Relaxed point defects in TaRh4Zn3 (P4/mmm)

Each is one defect in a periodic cell, named by the atoms that it adds and removes. Nearby atoms may have rearranged, and its site needn't be the most stable one. Unless it was free, the lattice is the bulk crystal's, which may come from another functional.

One interstitial H atom (HRh16Ta4Zn12), relaxed in r2SCAN with the lattice free:
33
Lattice="8.5628 -0.0075 -0.0003 8.5554 8.5554 -0.0006 -21.3886 -21.3886 6.107" pbc="T T T"
Ta 4.249 0.019 0.016
Ta 8.544 -0.002 0.001
Zn 6.397 2.12 0.018
Zn 10.672 2.126 0.001
Ta 12.777 4.23 0.044
Ta 8.558 4.266 0.016
Zn 10.659 6.414 0.017
Zn 15.001 6.455 0.076
Rh -2.163 -4.284 1.538
Rh 4.255 -2.146 1.538
Rh 2.121 -4.288 1.558
Rh -0.013 -2.142 1.557
Rh 2.116 -0.002 1.556
Rh 6.396 0.004 1.557
Rh 4.251 2.138 1.558
Rh 8.537 2.133 1.556
Zn -0.021 -8.567 3.05
Zn -2.182 -6.416 3.047
Zn 2.126 -6.42 3.043
Zn 2.123 -2.165 3.046
Zn -2.158 -10.705 3.059
Zn -4.279 -8.569 3.051
Zn -0.03 -4.263 3.051
Zn 4.264 -4.282 3.066
Rh -12.858 -14.983 4.57
Rh -8.646 -14.914 4.557
Rh -10.722 -12.833 4.568
Rh -6.445 -12.841 4.57
Rh -8.573 -10.689 4.567
Rh -4.295 -10.706 4.568
Rh -6.376 -8.629 4.556
Rh -2.151 -8.556 4.567
H -7.398 -15.944 4.922

One interstitial N atom (NRh32Ta8Zn24), relaxed in r2SCAN with the lattice free:
65
Lattice="8.5055 0 6.194 8.5055 0 -6.194 0 8.5153 -6.194" pbc="T T T"
Rh 8.501 6.405 -10.794
Zn 8.501 4.266 -9.294
Zn 6.375 6.403 -9.294
Zn 10.628 6.336 -9.218
Rh 8.485 6.377 -7.74
Zn 6.403 2.131 -6.197
Zn 10.628 2.178 -6.197
Ta 8.493 4.242 -6.197
Ta 4.257 4.291 -6.197
Zn 6.347 6.402 -6.197
Zn 10.628 6.382 -6.197
Rh 6.409 0.009 -4.655
Rh 4.265 2.156 -4.654
Rh 8.485 6.377 -4.654
Rh 12.771 6.377 -4.654
Rh 8.501 2.128 -4.6
Rh 12.754 2.128 -4.6
Rh 10.628 4.245 -4.643
Rh 2.122 4.288 -4.643
Rh 6.375 4.266 -4.638
Rh 14.88 4.266 -4.638
Rh 4.249 6.405 -4.6
Rh 10.628 0.009 -4.21
Zn 10.628 6.336 -3.175
Zn 6.375 2.13 -3.1
Zn 4.249 4.266 -3.1
Zn 8.501 4.266 -3.1
Zn 12.755 4.266 -3.1
Zn 6.375 6.403 -3.1
Zn 8.433 0.009 -3.024
Zn 12.823 0.009 -3.024
Zn 10.628 2.197 -3.024
Rh 4.249 2.128 -1.6
Rh 2.122 4.245 -1.557
Rh 6.375 4.266 -1.562
Rh 10.628 4.288 -1.557
Rh 14.88 4.266 -1.562
Rh 8.501 6.405 -1.6
Rh 12.754 6.405 -1.6
Rh 6.341 0.009 -1.545
Rh 10.628 0.009 -1.499
Rh 8.485 2.156 -1.546
Rh 12.771 2.156 -1.546
Rh 4.265 6.377 -1.546
Ta 0.087 0.009 -0.003
N 2.122 0.009 -0.003
Ta 4.157 0.009 -0.003
Ta 8.486 0.009 -0.003
Ta 12.769 0.009 -0.003
Zn 6.347 2.131 -0.003
Zn 10.628 2.151 -0.003
Ta 4.257 4.242 -0.003
Ta 8.493 4.291 -0.003
Zn 6.403 6.402 -0.003
Zn 10.628 6.355 -0.003
Rh 6.341 0.009 1.539
Rh 10.628 0.009 1.493
Rh 8.485 2.155 1.54
Zn 8.433 0.009 3.018
Zn 12.823 0.009 3.018
Zn 10.628 2.197 3.019
Zn 6.375 2.13 3.094
Rh 10.628 0.009 4.204
Rh 6.409 0.009 4.649
Rh 8.501 2.128 4.594

One interstitial C atom (CRh32Ta8Zn24), relaxed in r2SCAN with the lattice free:
65
Lattice="8.4938 0 6.2276 8.4938 0 -6.2276 0 8.4938 -6.2276" pbc="T T T"
Zn 8.496 4.3 -9.328
Rh 8.496 6.418 -7.878
Rh 8.496 2.161 -7.796
Rh 6.377 4.281 -7.804
Rh 10.615 4.281 -7.804
Rh 4.283 6.375 -7.803
Rh 12.709 6.375 -7.804
Ta 8.496 4.291 -6.246
Zn 6.399 6.396 -6.209
Zn 10.594 6.396 -6.209
Rh 8.496 2.173 -4.737
Rh 6.372 4.258 -4.672
Rh 10.621 4.258 -4.672
Rh 4.26 6.369 -4.672
Rh 12.732 6.369 -4.672
Rh 8.496 6.31 -4.551
Zn 8.496 0 -3.48
Zn 6.363 2.133 -3.178
Zn 10.629 2.133 -3.178
Zn 2.135 6.361 -3.178
Zn 14.857 6.361 -3.178
Zn 4.302 0 -3.1
Zn 12.69 0 -3.1
Zn 2.153 2.15 -3.076
Zn 14.84 2.15 -3.076
Zn 4.249 4.247 -3.124
Zn 8.496 4.194 -3.1
Zn 12.743 4.247 -3.124
Zn 6.346 6.343 -3.076
Zn 10.646 6.343 -3.076
Rh 6.42 0 -1.651
Rh 10.572 0 -1.651
Rh 8.496 2.076 -1.65
Rh 2.163 0 -1.569
Rh 14.829 0 -1.569
Rh 4.283 2.119 -1.576
Rh 12.709 2.119 -1.576
Rh 6.377 4.213 -1.576
Rh 10.615 4.213 -1.576
Rh 8.496 6.333 -1.569
C 8.496 0 -1.522
Ta 4.293 0 -0.019
Ta 12.699 0 -0.019
Zn 2.144 2.141 -0.031
Zn 6.399 2.098 0.019
Zn 10.594 2.098 0.019
Zn 14.849 2.141 -0.032
Ta 4.249 4.247 -0.006
Ta 8.496 4.203 -0.019
Ta 12.743 4.247 -0.006
Zn 6.355 6.352 -0.031
Zn 10.638 6.352 -0.031
Ta 8.496 0 0.445
Rh 2.175 0 1.491
Rh 14.817 0 1.491
Rh 8.496 6.321 1.491
Rh 4.26 2.125 1.555
Rh 12.732 2.125 1.555
Rh 6.372 4.236 1.555
Rh 10.621 4.236 1.555
Rh 6.312 0 1.677
Rh 10.68 0 1.677
Rh 8.496 2.184 1.677
Zn 8.496 0 3.226
Ta 8.496 0 6.167

One interstitial O atom (ORh32Ta8Zn24), relaxed in r2SCAN with the lattice free:
65
Lattice="8.5083 0 6.1771 8.5082 0 -6.1771 0 8.5431 -6.1771" pbc="T T T"
Rh 8.522 6.43 -10.785
Rh 10.631 8.503 -10.344
Zn 8.502 4.284 -9.271
Zn 6.377 6.426 -9.269
Zn 10.631 6.335 -9.192
Rh 8.48 6.401 -7.722
Zn 6.407 2.142 -6.18
Zn 10.631 2.283 -6.18
Ta 4.259 4.293 -6.18
Ta 8.49 4.264 -6.18
Zn 6.345 6.417 -6.18
Zn 10.631 6.401 -6.18
Rh 6.426 0.008 -4.651
Rh 8.508 2.134 -4.589
Rh 12.754 2.134 -4.589
Rh 4.271 2.158 -4.637
Rh 2.123 4.272 -4.623
Rh 6.375 4.28 -4.621
Rh 10.631 4.273 -4.618
Rh 14.887 4.28 -4.621
Rh 4.232 6.43 -4.608
Rh 8.48 6.401 -4.638
Rh 12.782 6.401 -4.638
Zn 10.631 6.335 -3.168
Zn 6.377 2.134 -3.091
Zn 4.252 4.284 -3.093
Zn 8.502 4.284 -3.089
Zn 12.76 4.284 -3.089
Zn 6.377 6.426 -3.091
Zn 8.428 0.006 -3.015
Zn 12.834 0.006 -3.015
Zn 10.631 2.188 -3.034
Rh 10.631 8.503 -2.016
Rh 4.246 2.134 -1.594
Rh 2.123 4.273 -1.565
Rh 6.379 4.28 -1.562
Rh 10.631 4.272 -1.56
Rh 14.883 4.28 -1.562
Rh 8.522 6.43 -1.575
Rh 12.741 6.43 -1.575
Rh 6.328 0.008 -1.532
Rh 10.631 0.001 -1.495
Rh 8.483 2.158 -1.546
Rh 12.779 2.158 -1.546
Rh 4.274 6.401 -1.544
Ta 0.08 0.017 -0.003
Ta 4.166 0.017 -0.003
Ta 8.49 0.008 -0.003
Ta 12.772 0.008 -0.003
O 2.123 0.196 -0.003
Zn 6.347 2.142 -0.003
Zn 10.631 2.143 -0.003
Ta 4.264 4.264 -0.003
Ta 8.495 4.293 -0.003
Zn 10.631 6.318 -0.003
Zn 6.409 6.417 -0.003
Rh 6.328 0.008 1.526
Rh 10.631 0.001 1.489
Rh 8.483 2.158 1.54
Zn 8.428 0.006 3.009
Zn 12.834 0.006 3.009
Zn 10.631 2.188 3.028
Zn 6.377 2.134 3.086
Rh 6.426 0.008 4.645
Rh 8.508 2.134 4.583

One interstitial B atom (BRh32Ta8Zn24), relaxed in r2SCAN with the lattice free:
65
Lattice="8.522 0 6.1837 8.522 0 -6.1837 0 8.522 -6.1836" pbc="T T T"
Rh 8.514 6.42 -10.802
Rh 6.413 8.52 -10.802
Zn 10.644 6.429 -9.301
Rh 8.516 6.397 -7.744
Rh 10.644 8.455 -7.679
Zn 6.41 2.128 -6.152
Ta 4.265 4.271 -6.151
Ta 8.488 4.285 -6.241
Zn 2.122 6.416 -6.152
Zn 6.383 6.389 -6.185
Zn 10.644 6.363 -6.152
Zn 14.905 6.389 -6.185
Ta 4.278 8.494 -6.241
Ta 8.501 8.508 -6.151
Ta 12.787 8.508 -6.151
Rh 10.644 0.078 -4.632
Rh 4.27 2.128 -4.612
Rh 8.593 2.128 -4.632
B 10.644 2.128 -4.641
Rh 12.695 2.128 -4.632
Rh 10.644 4.179 -4.632
Rh 2.122 4.276 -4.612
Rh 6.413 4.258 -4.619
Rh 14.875 4.258 -4.619
Rh 4.252 6.42 -4.619
Rh 8.514 6.359 -4.619
Rh 12.774 6.359 -4.619
Rh 6.353 8.52 -4.619
Rh 10.644 8.503 -4.612
Zn 8.522 0.007 -3.067
Zn 12.766 0.007 -3.067
Zn 6.423 2.128 -3.117
Zn 14.865 2.128 -3.117
Zn 4.271 4.277 -3.109
Zn 8.522 4.25 -3.067
Zn 12.766 4.25 -3.067
Zn 17.017 4.277 -3.109
Zn 10.644 6.349 -3.117
Zn 6.383 6.389 -3.087
Zn 14.905 6.389 -3.087
Zn 8.495 8.502 -3.109
Zn 12.793 8.502 -3.109
Zn 10.644 2.128 -2.638
Rh 6.391 0.001 -1.56
Rh 4.326 2.128 -1.618
Rh 2.122 4.333 -1.618
Rh 6.391 4.256 -1.56
Rh 14.897 4.256 -1.56
Rh 4.25 6.397 -1.56
Rh 8.516 6.381 -1.56
Rh 12.772 6.381 -1.56
Rh 10.644 8.446 -1.618
Rh 8.449 2.128 -1.496
Rh 12.839 2.128 -1.496
Rh 10.644 4.323 -1.496
Zn 2.122 2.128 -0.474
Ta 4.278 4.285 -0.057
Ta 8.488 8.494 -0.057
Zn 6.356 2.128 0.031
Ta 8.501 4.271 0.033
Zn 10.644 2.128 0.055
Rh 8.496 2.128 1.571
Zn 10.644 2.128 3.053
Rh 6.375 0 4.623
Rh 8.44 2.128 4.566

One interstitial Fe atom (FeRh32Ta8Zn24, net moment 3.4 μB), relaxed in r2SCAN with the lattice free:
65
Lattice="8.6006 0 6.142 8.6006 0 -6.142 0 8.6006 -6.142" pbc="T T T"
Ta 8.604 8.588 -12.271
Rh 8.597 6.446 -10.726
Rh 6.461 8.581 -10.726
Zn 6.459 6.444 -9.199
Zn 4.315 8.588 -9.215
Zn 8.612 8.596 -9.192
Zn 12.908 8.596 -9.192
Rh 6.461 4.302 -7.683
Rh 10.76 4.414 -7.728
Rh 4.318 6.445 -7.683
Rh 8.601 6.442 -7.683
Rh 10.76 8.526 -7.654
Rh 6.458 8.586 -7.683
Ta 4.328 4.312 -6.127
Ta 8.604 4.3 -6.13
Ta 12.916 4.3 -6.13
Zn 6.459 6.444 -6.14
Zn 10.76 6.466 -6.14
Ta 4.315 8.588 -6.13
Ta 8.591 8.575 -6.127
Ta 12.928 8.575 -6.127
Fe 10.76 2.144 -4.835
Rh 4.328 2.144 -4.601
Rh 8.439 2.144 -4.567
Rh 2.159 4.313 -4.601
Rh 6.461 4.307 -4.584
Rh 15.058 4.307 -4.584
Rh 10.76 4.464 -4.567
Rh 4.322 6.446 -4.584
Rh 8.597 6.442 -4.584
Rh 12.923 6.442 -4.584
Rh 2.159 8.424 -4.567
Rh 6.458 8.581 -4.584
Rh 10.76 8.575 -4.601
Zn 6.441 2.144 -3.061
Zn 0.003 4.299 -3.073
Zn 4.315 4.299 -3.073
Zn 2.159 6.426 -3.061
Zn 6.459 6.444 -3.057
Zn 10.76 6.462 -3.061
Zn 8.604 8.588 -3.073
Zn 8.612 4.291 -3.05
Zn 12.908 4.291 -3.05
Zn 10.76 2.144 -2.587
Rh 4.43 2.144 -1.586
Rh 17.089 2.144 -1.586
Rh 10.76 8.473 -1.586
Rh 8.542 2.144 -1.512
Rh 12.977 2.144 -1.512
Rh 6.458 4.302 -1.541
Rh 10.76 4.361 -1.512
Rh 4.318 6.442 -1.541
Rh 8.601 6.445 -1.541
Rh 6.461 8.586 -1.541
Zn 2.159 2.144 -0.862
Zn 6.481 2.144 0.002
Zn 10.76 2.144 0.038
Zn 15.038 2.144 0.002
Ta 8.591 4.312 0.015
Zn 6.459 6.444 0.002
Zn 10.76 6.422 0.002
Rh 8.591 2.144 1.541
Rh 4.48 2.144 1.575
Zn 10.76 2.144 2.901
Zn 6.478 2.144 3.081
